Relaxed structures: F-43m ZnS(110) on R-3m KHoS2(10-11)

6 cells of ZnS(110) on 4 of KHoS2(10-11), with [1-10] along [01-1-1]; the film is strained by +0.8% and −4.5% in the plane and +2.1% along its normal. The learned potential PET-MAD placed the film on the substrate, for up to three pairs of terminations. DFT then relaxed up to 6 Å on each side of the interface, with the rest of the substrate held and the rest of the film rigid, and the same atoms of each slab alone.

The interface (24 Ho, 24 K, 108 S and 60 Zn atoms), relaxed in r2SCAN+rVV10:
216
Lattice="-1.9998 7.3631 0 -13.9984 -7.3631 0 0 0 53.76" pbc="T T F"
K -12.023 -3.036 6.777
K -6.024 4.327 6.777
S -13.967 -0.85 7.616
S -5.968 -0.85 7.616
S -10.029 -0.916 7.663
S -2.03 -0.916 7.663
Ho -14.013 -6.932 8.697
Ho -8.014 0.431 8.697
Ho -11.985 0.502 8.742
Ho -3.986 0.502 8.742
S -12.018 -5.065 9.42
S -6.018 2.298 9.42
S -9.98 2.238 9.481
S -1.981 2.238 9.481
K -14.038 -2.789 10.18
K -9.958 -2.806 10.202
K -6.039 -2.789 10.18
K -3.959 4.557 10.202
S -12.009 -0.48 11.195
S -7.988 -0.479 11.185
S -4.01 -0.48 11.195
S -1.989 6.884 11.185
Ho -12.001 -6.107 12.017
Ho -9.995 1.238 12.024
Ho -1.996 1.238 12.024
Ho -6.001 1.256 12.017
S -13.998 -4.488 12.951
S -9.999 -4.488 12.951
S -7.999 2.875 12.951
S -4 2.875 12.951
K -11.999 -2.172 13.752
K -7.999 -2.172 13.752
K -5.999 5.19 13.752
K -2 5.191 13.752
S -13.998 0.143 14.554
S -9.999 0.143 14.554
S -5.999 0.143 14.554
S -2 0.143 14.554
Ho -13.998 -5.582 15.463
Ho -11.999 1.781 15.463
Ho -7.999 1.781 15.463
Ho -4 1.781 15.463
S -11.999 -3.945 16.372
S -7.999 -3.945 16.372
S -5.999 3.418 16.372
S -2 3.419 16.372
K -13.998 -1.629 17.173
K -9.999 -1.629 17.173
K -5.999 -1.629 17.173
K -4 5.734 17.173
S -13.998 -6.677 17.974
S -11.999 0.686 17.974
S -7.999 0.686 17.974
S -4 0.686 17.974
Ho -11.999 -5.039 18.883
Ho -9.999 2.324 18.883
Ho -5.999 2.324 18.883
Ho -2 2.324 18.883
S -13.998 -3.401 19.792
S -9.999 -3.401 19.792
S -7.999 3.962 19.792
S -4 3.962 19.792
K -11.999 -1.086 20.594
K -7.999 -1.086 20.594
K -4 -1.086 20.594
K -2 6.277 20.594
S -11.999 -6.134 21.395
S -9.999 1.229 21.395
S -5.999 1.229 21.395
S -2 1.229 21.395
Ho -4.004 2.847 22.246
Ho -13.975 -4.519 22.309
Ho -8.021 2.862 22.301
Ho -10.003 -4.505 22.352
S -6.004 4.543 23.063
S -1.969 4.526 23.099
S -8.034 -2.815 23.218
S -11.997 -2.843 23.309
K -6.082 -0.46 24.032
K -1.925 -0.526 23.983
K -14.027 -0.504 24.204
K -9.967 -0.482 24.201
S -4.011 1.747 24.723
S -13.99 -5.577 24.835
S -8.05 1.866 24.842
S -11.975 1.871 24.946
Ho -2.053 3.485 25.49
Ho -5.997 3.561 25.478
Ho -7.883 -3.693 25.728
Ho -12.066 -3.896 25.774
S -3.971 4.91 26.363
S -5.861 -2.263 26.462
S -14.148 -2.474 26.695
S -10.068 -2.406 26.887
K -3.737 -0.181 27.039
K -11.732 0.103 27.477
S -12.605 -4.492 29.133
Zn -14.21 -2.829 29.065
Zn -9.393 -1.884 29.141
S -8.748 0.374 29.193
S -7.645 -3.369 29.266
S -3.823 1.76 29.362
S -13.723 -0.66 29.511
S -4.808 5.498 29.493
Zn -13.267 -6.481 29.887
Zn -10.166 1.945 29.947
Zn -5.316 3.369 29.907
Zn -4.287 -0.319 30.147
S -1.665 4.184 31.147
Zn -11.558 -4.148 31.209
S -10.715 -2.021 31.199
Zn -7.714 0.653 31.241
Zn -6.633 -3.004 31.288
Zn -2.549 2.09 31.307
Zn -3.455 5.63 31.348
Zn -12.509 -0.58 31.422
S -0.85 0.504 31.422
S -11.826 1.645 31.427
S -6.883 2.835 31.426
S -5.946 -0.812 31.514
S -12.771 -4.434 33.227
Zn -14.589 -2.98 33.227
Zn -9.605 -1.76 33.239
Zn -13.532 -6.603 33.332
S -7.819 -3.239 33.292
S -13.818 -0.8 33.318
Zn -4.538 -0.504 33.35
S -8.838 0.426 33.286
S -3.79 1.688 33.259
Zn -10.562 1.956 33.338
Zn -5.574 3.167 33.318
S -4.78 5.34 33.275
Zn -11.575 -4.189 35.227
Zn -6.576 -2.962 35.227
S -10.816 -2.014 35.227
S -5.816 -0.786 35.227
Zn -12.575 -0.507 35.227
S -0.817 0.441 35.227
Zn -7.576 0.72 35.227
S -11.816 1.668 35.227
Zn -2.576 1.947 35.227
S -6.816 2.895 35.227
S -1.817 4.122 35.227
Zn -3.576 5.629 35.227
Zn -13.575 -6.643 37.165
S -12.816 -4.468 37.165
S -7.816 -3.241 37.165
Zn -14.575 -2.962 37.165
Zn -9.575 -1.734 37.165
S -13.816 -0.787 37.165
Zn -4.576 -0.507 37.165
S -8.816 0.441 37.165
S -3.817 1.668 37.165
Zn -10.575 1.947 37.165
Zn -5.576 3.174 37.165
S -4.816 5.349 37.165
Zn -11.575 -4.189 39.103
Zn -6.576 -2.962 39.103
S -10.816 -2.014 39.103
S -5.816 -0.786 39.103
Zn -12.575 -0.507 39.103
S -0.817 0.441 39.103
Zn -7.576 0.72 39.103
S -11.816 1.668 39.103
Zn -2.576 1.947 39.103
S -6.816 2.895 39.103
S -1.817 4.122 39.103
Zn -3.576 5.629 39.103
Zn -13.575 -6.643 41.041
S -12.816 -4.468 41.041
S -7.816 -3.241 41.041
Zn -14.575 -2.962 41.041
Zn -9.575 -1.734 41.041
S -13.816 -0.787 41.041
Zn -4.576 -0.507 41.041
S -8.816 0.441 41.041
S -3.817 1.668 41.041
Zn -10.575 1.947 41.041
Zn -5.576 3.174 41.041
S -4.816 5.349 41.041
Zn -11.564 -4.185 42.95
Zn -6.564 -2.958 42.95
S -10.798 -2.008 42.998
S -5.799 -0.781 42.998
Zn -12.564 -0.504 42.95
S -0.8 0.447 42.998
Zn -7.564 0.723 42.95
S -11.798 1.674 42.998
Zn -2.565 1.951 42.95
S -6.799 2.901 42.998
S -1.8 4.128 42.998
Zn -3.565 5.632 42.95
S -12.822 -4.463 44.882
S -7.823 -3.236 44.882
S -13.822 -0.782 44.882
S -8.823 0.445 44.882
S -3.823 1.672 44.882
S -4.823 5.354 44.882
Zn -13.591 -6.639 44.998
Zn -14.591 -2.958 44.998
Zn -9.592 -1.731 44.998
Zn -4.592 -0.503 44.998
Zn -10.591 1.951 44.998
Zn -5.592 3.178 44.998
Zn -11.211 -4.102 46.432
Zn -6.211 -2.875 46.432
Zn -12.21 -0.42 46.432
Zn -7.211 0.807 46.432
Zn -2.212 2.034 46.432
Zn -3.211 5.716 46.432
S -10.713 -1.991 46.994
S -5.713 -0.764 46.994
S -0.714 0.463 46.994
S -11.712 1.69 46.994
S -6.713 2.918 46.994
S -1.714 4.145 46.994

The strained slab of F-43m ZnS(110) alone (60 S and 60 Zn atoms), relaxed in r2SCAN+rVV10:
120
Lattice="-1.9998 7.3631 0 -13.9984 -7.3631 0 0 0 32" pbc="T T F"
S -12.712 -4.441 7.137
S -7.714 -3.215 7.14
S -13.714 -0.76 7.141
S -8.713 0.47 7.138
S -3.713 1.695 7.138
S -4.713 5.376 7.141
Zn -13.21 -6.551 7.7
Zn -14.209 -2.871 7.701
Zn -9.209 -1.642 7.702
Zn -4.21 -0.416 7.702
Zn -10.211 2.038 7.7
Zn -5.21 3.266 7.701
Zn -11.592 -4.181 9.136
Zn -6.592 -2.954 9.138
Zn -12.591 -0.5 9.138
Zn -7.591 0.727 9.137
Zn -2.591 1.955 9.136
Zn -3.592 5.636 9.138
S -10.822 -2.005 9.254
S -5.822 -0.779 9.255
S -0.822 0.448 9.254
S -11.822 1.676 9.253
S -6.822 2.903 9.254
S -1.822 4.131 9.255
S -12.798 -4.459 11.139
S -7.799 -3.232 11.139
S -13.799 -0.777 11.139
S -8.799 0.45 11.139
S -3.799 1.678 11.138
S -4.799 5.358 11.139
Zn -13.563 -6.636 11.185
Zn -14.562 -2.955 11.185
Zn -9.563 -1.727 11.185
Zn -4.564 -0.5 11.185
Zn -10.563 1.954 11.185
Zn -5.564 3.181 11.185
Zn -11.577 -4.186 13.096
Zn -6.578 -2.958 13.096
S -10.818 -2.01 13.096
S -5.819 -0.783 13.096
Zn -12.577 -0.504 13.096
S -0.819 0.444 13.096
Zn -7.578 0.723 13.096
S -11.818 1.671 13.096
Zn -2.578 1.95 13.096
S -6.818 2.898 13.096
S -1.819 4.125 13.096
Zn -3.578 5.632 13.096
Zn -13.577 -6.64 15.034
S -12.818 -4.465 15.034
S -7.818 -3.238 15.034
Zn -14.577 -2.958 15.034
Zn -9.578 -1.731 15.034
S -13.818 -0.783 15.034
Zn -4.578 -0.504 15.034
S -8.818 0.444 15.034
S -3.819 1.671 15.034
Zn -10.577 1.95 15.034
Zn -5.578 3.177 15.034
S -4.819 5.353 15.034
Zn -11.577 -4.186 16.972
Zn -6.578 -2.958 16.972
S -10.818 -2.01 16.971
S -5.819 -0.783 16.971
Zn -12.577 -0.504 16.972
S -0.819 0.444 16.971
Zn -7.578 0.723 16.972
S -11.818 1.671 16.971
Zn -2.578 1.95 16.972
S -6.818 2.898 16.971
S -1.819 4.125 16.971
Zn -3.578 5.632 16.972
Zn -13.577 -6.64 18.91
S -12.818 -4.465 18.909
S -7.818 -3.238 18.909
Zn -14.577 -2.958 18.91
Zn -9.578 -1.731 18.91
S -13.818 -0.783 18.909
Zn -4.578 -0.504 18.91
S -8.818 0.444 18.909
S -3.819 1.671 18.909
Zn -10.577 1.95 18.91
Zn -5.578 3.177 18.91
S -4.819 5.353 18.909
Zn -11.566 -4.182 20.819
Zn -6.566 -2.955 20.819
Zn -12.566 -0.501 20.819
Zn -7.566 0.727 20.819
Zn -2.567 1.954 20.819
Zn -3.567 5.635 20.819
S -10.801 -2.005 20.867
S -5.801 -0.777 20.867
S -0.802 0.45 20.867
S -11.8 1.677 20.867
S -6.801 2.904 20.867
S -1.802 4.131 20.867
S -12.824 -4.46 22.751
S -7.825 -3.233 22.751
S -13.824 -0.779 22.751
S -8.825 0.448 22.751
S -3.825 1.676 22.751
S -4.825 5.357 22.751
Zn -13.593 -6.636 22.867
Zn -14.593 -2.955 22.867
Zn -9.594 -1.727 22.867
Zn -4.594 -0.5 22.867
Zn -10.594 1.954 22.867
Zn -5.594 3.181 22.867
Zn -11.213 -4.099 24.301
Zn -6.213 -2.871 24.301
Zn -12.213 -0.417 24.301
Zn -7.213 0.81 24.301
Zn -2.214 2.037 24.301
Zn -3.213 5.719 24.301
S -10.715 -1.988 24.863
S -5.715 -0.761 24.863
S -0.716 0.467 24.863
S -11.714 1.694 24.863
S -6.715 2.921 24.863
S -1.716 4.148 24.863
